Sc2AsSe (P63/mmc)

This crystal was built from Sc2AsTe (P63/mmc; itself a constructed crystal) by replacing Te by Se.

Method
We optimised the atoms and lattice with plane-wave r2SCAN in our DFT code, keeping the symmetry. For comparison we relaxed it with PBEsol (our DFT code).

Computing times, on virtual CPUs of a shared AMD EPYC server
Method | k-points | One run
r2SCAN (our DFT code) | 12×12×3 | 37 s on 1 CPU
PBEsol (our DFT code) | 12×12×3 | 25 s on 1 CPU
MN15-L (VASP) | 12×12×3 | not given
SCAN (VASP) | 12×12×3 | not given
HSE06 (our DFT code) | 10×10×3 | 34 s on 8 CPUs
HISS (our DFT code) | 10×10×3 | 38 s on 8 CPUs
One run is the wall time to compute the 8-atom cell from scratch, at fixed geometry with those k-points, plus any analysis of its bands, orbitals and charges, which differs between methods.

The resistivity is only the part that phonons cause in a perfect, ordered crystal, by the Boltzmann equation with harmonic phonons and no thermal expansion. In tests, half of 74 compounds measured 1.1 to 2 times r2SCAN's value, or 1.2 to 2.1 times PBEsol's, in part from their defects. A quarter measured more, carbides often several times as much, and a few about a third less than was computed. The mean over directions is the inverse of the mean conductivity, and is near a polycrystal's value.

Structure
The crystal is hexagonal (P63/mmc). Its primitive cell in extended XYZ format, in Å:
8
Lattice="3.8429 0 0 -1.9214 3.328 0 0 0 12.9016" pbc="T T T"
Sc 0 2.219 7.943
Sc 1.921 1.109 4.959
Sc 1.921 1.109 1.492
Sc 0 2.219 11.41
As 0 0 0
As 0 0 6.451
Se 0 2.219 3.225
Se 1.921 1.109 9.676

Properties
Property | Method and value
Formation energy (eV/atom) | r2SCAN gives −1.790, PBEsol gives −1.612
Volume per atom (Å³) | r2SCAN gives 20.63, PBEsol gives 19.91
Resistivity from phonons at 300 K (mean over directions), in μΩ cm | r2SCAN gives 26.6, PBEsol gives 24.8
Bulk modulus (GPa) | PBEsol gives 91

It has no band gap in r2SCAN, and the states at the Fermi level are mainly Sc d. It has none in HSE06 or HISS either.

Stability
At 0 K, r2SCAN finds no imaginary vibration in a supercell of 256 atoms.